Relaxed point defects in MoTiBC (Cmcm)

Each is one defect in a periodic cell, named by the atoms that it adds and removes. Nearby atoms may have rearranged, and its site needn't be the most stable one. Unless it was free, the lattice is the bulk crystal's, which may come from another functional.

Cu in place of one Ti atom (B18C18CuMo18Ti17), relaxed in r2SCAN:
72
Lattice="9.2965 0 0 -3.0988 0 9.2407 -4.6483 -8.6927 0" pbc="T T T"
Mo 4.652 -7.487 0.771
Mo -1.56 -7.446 0.771
Mo 1.567 -7.446 0.772
C 4.652 -5.474 0.771
C -1.56 -5.389 0.771
C 1.566 -5.389 0.771
Cu 4.651 -3.395 0.771
Ti -1.55 -3.312 0.769
Ti 1.557 -3.312 0.774
B 1.558 -0.551 0.771
B 7.745 -0.551 0.771
B 4.652 -0.445 0.771
B -3.097 -8.177 2.305
B 3.104 -8.176 2.304
B 0.004 -8.139 2.316
Ti 0.002 -5.369 2.312
Ti -3.107 -5.346 2.304
Ti 3.115 -5.345 2.303
C 0.004 -3.29 2.314
C 3.088 -3.263 2.324
C 6.215 -3.261 2.324
Mo 0.005 -1.234 2.319
Mo 3.112 -1.248 2.303
Mo 6.191 -1.248 2.305
Mo -1.548 -7.463 3.85
Mo 1.555 -7.462 3.848
C -1.551 -5.402 3.846
C 1.559 -5.403 3.85
C 4.653 -5.397 3.836
Ti 4.649 -3.312 3.847
B -1.549 -0.526 3.846
B 1.557 -0.527 3.848
B 4.651 -0.522 3.846
Mo -4.644 -7.466 3.857
Ti -1.53 -3.325 3.868
Ti 1.539 -3.325 3.869
B -3.095 -8.161 5.393
B 0.003 -8.161 5.39
B 3.102 -8.167 5.392
Ti -3.096 -5.382 5.382
Ti 0.004 -5.382 5.401
Ti 3.102 -5.367 5.392
C -3.094 -3.292 5.401
C 0.002 -3.292 5.382
C 3.102 -3.285 5.392
Mo 0.006 -1.218 5.393
Mo 3.102 -1.22 5.392
Mo 6.199 -1.218 5.39
Mo -4.647 -7.462 6.935
Mo -1.544 -7.463 6.934
Mo 1.553 -7.466 6.926
C -4.651 -5.403 6.933
C -1.541 -5.402 6.937
C 1.552 -5.397 6.948
Ti -1.562 -3.325 6.915
Ti 1.555 -3.312 6.936
Ti 4.666 -3.325 6.914
B -1.543 -0.526 6.937
B 1.554 -0.522 6.938
B 4.648 -0.527 6.935
B -6.196 -8.176 8.48
B 0.005 -8.177 8.479
B -3.096 -8.139 8.467
Ti -3.094 -5.369 8.471
Ti 0.015 -5.346 8.479
Ti 3.09 -5.345 8.48
C -3.096 -3.29 8.469
C -0.01 -3.261 8.459
C 3.117 -3.263 8.459
Mo -3.097 -1.234 8.464
Mo 0.014 -1.248 8.478
Mo 3.093 -1.248 8.48

Cu in place of one Mo atom (B18C18CuMo17Ti18), relaxed in r2SCAN:
72
Lattice="9.2965 0 0 -3.0988 0 9.2407 -4.6483 -8.6927 0" pbc="T T T"
Mo -1.513 -7.46 0.775
Mo 1.52 -7.46 0.768
Cu 4.651 -7.407 0.771
C -1.55 -5.413 0.772
C 1.557 -5.413 0.771
C 4.652 -5.403 0.771
Ti -1.553 -3.315 0.771
Ti 1.56 -3.315 0.772
Ti 4.652 -3.327 0.771
B 4.652 -0.559 0.771
B 1.568 -0.454 0.771
B 7.736 -0.453 0.771
B -3.071 -8.166 2.314
B 0.006 -8.183 2.313
B 3.077 -8.162 2.315
Ti -3.112 -5.373 2.294
Ti 3.118 -5.377 2.296
Ti 0.004 -5.347 2.316
C 0.004 -3.265 2.311
C 3.105 -3.297 2.31
C 6.2 -3.298 2.308
Mo 0.003 -1.198 2.261
Mo 3.11 -1.235 2.316
Mo 6.197 -1.232 2.316
Mo -1.56 -7.463 3.84
C 4.652 -5.421 3.837
Ti -1.544 -3.314 3.849
Ti 4.65 -3.313 3.846
B -1.543 -0.536 3.844
B 1.549 -0.535 3.846
B 4.652 -0.532 3.848
Mo -4.644 -7.475 3.867
Mo 1.565 -7.463 3.853
C -1.543 -5.402 3.852
C 1.549 -5.403 3.855
Ti 1.551 -3.319 3.854
B -3.091 -8.175 5.392
B -0.001 -8.175 5.391
B 3.102 -8.188 5.392
Ti -3.091 -5.366 5.383
Ti -0.001 -5.366 5.4
Ti 3.102 -5.364 5.392
C -3.097 -3.291 5.391
C 0.005 -3.291 5.393
C 3.102 -3.293 5.392
Mo 0.004 -1.233 5.401
Mo 3.102 -1.226 5.392
Mo 6.201 -1.233 5.382
Mo -4.657 -7.462 6.93
Mo -1.532 -7.463 6.943
Mo 1.552 -7.475 6.916
C -4.641 -5.403 6.928
C -1.549 -5.402 6.932
C 1.553 -5.421 6.946
Ti -1.548 -3.314 6.935
Ti 1.554 -3.313 6.938
Ti 4.653 -3.319 6.929
B -1.548 -0.536 6.939
B 1.553 -0.532 6.935
B 4.656 -0.535 6.937
B -6.169 -8.162 8.468
B -3.098 -8.183 8.47
B -0.021 -8.166 8.469
Ti 0.02 -5.373 8.489
Ti 3.087 -5.377 8.487
Ti -3.096 -5.347 8.467
C -3.096 -3.265 8.473
C 0.005 -3.298 8.475
C 3.1 -3.297 8.473
Mo -3.095 -1.199 8.522
Mo 0.008 -1.233 8.467
Mo 3.095 -1.235 8.467

Cu in place of one B atom (B17C18CuMo18Ti18), relaxed in r2SCAN:
72
Lattice="9.2965 0 0 -3.0988 0 9.2407 -4.6483 -8.6927 0" pbc="T T T"
Mo 4.648 -7.468 0.77
Mo -1.588 -7.438 0.771
Mo 1.588 -7.438 0.77
C -1.549 -5.403 0.77
C 1.549 -5.403 0.77
C 4.648 -5.407 0.77
Ti 4.648 -3.358 0.77
Ti -1.546 -3.322 0.77
Ti 1.546 -3.322 0.771
Cu 4.648 -0.72 0.77
B 1.558 -0.531 0.77
B 7.738 -0.531 0.77
B -3.112 -8.151 2.318
B 3.112 -8.147 2.317
Ti -3.099 -5.376 2.313
Ti -0.001 -5.374 2.319
Ti 3.099 -5.378 2.313
C 0.001 -3.292 2.309
C 3.089 -3.291 2.319
C 6.207 -3.291 2.319
Mo 0 -1.226 2.316
B 0 -8.102 2.353
Mo 3.008 -1.256 2.4
Mo 6.29 -1.256 2.399
C 4.649 -5.396 3.848
B 4.648 -0.527 3.843
Mo -4.647 -7.453 3.857
Mo -1.555 -7.458 3.859
Mo 1.553 -7.456 3.857
C -1.55 -5.403 3.853
C 1.55 -5.402 3.855
Ti -1.537 -3.336 3.859
Ti 1.538 -3.336 3.86
Ti 4.648 -3.323 3.854
B -1.522 -0.503 3.87
B 1.522 -0.506 3.874
B -3.101 -8.163 5.397
B 0.002 -8.163 5.384
B 3.099 -8.153 5.39
Ti -3.1 -5.37 5.387
Ti 0.001 -5.37 5.394
Ti 3.099 -5.363 5.39
C -3.098 -3.288 5.388
C 0 -3.288 5.393
C 3.099 -3.29 5.39
Mo -0.003 -1.223 5.402
Mo 3.099 -1.225 5.39
Mo 6.201 -1.223 5.378
Mo -4.652 -7.456 6.923
Mo -1.544 -7.458 6.922
Mo 1.548 -7.453 6.924
C -4.649 -5.402 6.926
C -1.548 -5.403 6.928
C 1.549 -5.396 6.933
Ti -1.562 -3.336 6.922
Ti 1.55 -3.323 6.927
Ti 4.66 -3.336 6.921
B -1.577 -0.503 6.911
B 1.55 -0.527 6.938
B 4.675 -0.506 6.907
B -3.098 -8.102 8.428
Mo -0.092 -1.256 8.382
Mo 3.19 -1.256 8.381
B 0.013 -8.151 8.463
B -6.211 -8.147 8.464
Ti -3.098 -5.374 8.462
Ti 0 -5.376 8.467
Ti 3.098 -5.378 8.468
C -3.1 -3.292 8.472
C -0.009 -3.291 8.462
C 3.108 -3.291 8.462
Mo -3.099 -1.226 8.464

Cu in place of one C atom (B18C17CuMo18Ti18), relaxed in r2SCAN:
72
Lattice="9.2965 0 0 -3.0988 0 9.2407 -4.6483 -8.6927 0" pbc="T T T"
Mo 4.652 -7.582 0.771
Mo -1.57 -7.471 0.77
Mo 1.578 -7.471 0.772
C -1.539 -5.403 0.771
C 1.546 -5.403 0.772
Cu 4.652 -5.203 0.772
Ti -1.561 -3.335 0.772
Ti 1.568 -3.335 0.771
Ti 4.652 -2.919 0.771
B 1.558 -0.56 0.771
B 7.745 -0.56 0.771
B 4.652 -0.51 0.771
B -3.093 -8.169 2.32
B 0.003 -8.161 2.315
B 3.101 -8.17 2.321
Ti 0.006 -5.372 2.307
C 0.004 -3.292 2.314
C 3.094 -3.31 2.316
C 6.209 -3.311 2.318
Mo 0.003 -1.25 2.321
Mo 3.101 -1.223 2.321
Mo 6.202 -1.222 2.322
Ti -2.96 -5.411 2.435
Ti 2.969 -5.407 2.434
Mo -4.645 -7.462 3.831
Ti 4.653 -3.336 3.828
Mo -1.539 -7.478 3.862
Mo 1.547 -7.478 3.858
C -1.512 -5.393 3.874
C 1.524 -5.392 3.875
C 4.645 -5.405 3.852
Ti -1.545 -3.302 3.854
Ti 1.551 -3.302 3.859
B -1.541 -0.528 3.861
B 1.549 -0.532 3.858
B 4.651 -0.528 3.856
B -3.097 -8.172 5.384
B 0.005 -8.172 5.399
B 3.102 -8.165 5.392
Ti -3.097 -5.366 5.405
Ti 0.005 -5.366 5.378
Ti 3.102 -5.367 5.392
C -3.095 -3.284 5.384
C 0.003 -3.284 5.4
C 3.102 -3.289 5.392
Mo 0.003 -1.235 5.392
Mo 3.102 -1.24 5.392
Mo 6.201 -1.235 5.391
Mo -4.638 -7.478 6.925
Mo -1.553 -7.478 6.921
C -4.616 -5.392 6.908
C -1.58 -5.393 6.909
C 1.559 -5.405 6.931
Ti -1.547 -3.303 6.929
Ti 4.654 -3.301 6.924
B -1.55 -0.528 6.923
B 1.553 -0.528 6.928
B 4.656 -0.532 6.925
Mo 1.553 -7.462 6.952
Ti 1.551 -3.336 6.955
Ti -0.132 -5.412 8.349
Ti 3.235 -5.407 8.349
B -6.192 -8.17 8.462
B -3.095 -8.161 8.468
B 0.001 -8.169 8.463
Ti -3.098 -5.372 8.476
C -3.096 -3.292 8.47
C -0.005 -3.311 8.466
C 3.11 -3.31 8.467
Mo -3.095 -1.25 8.463
Mo 0.003 -1.222 8.461
Mo 3.104 -1.223 8.462
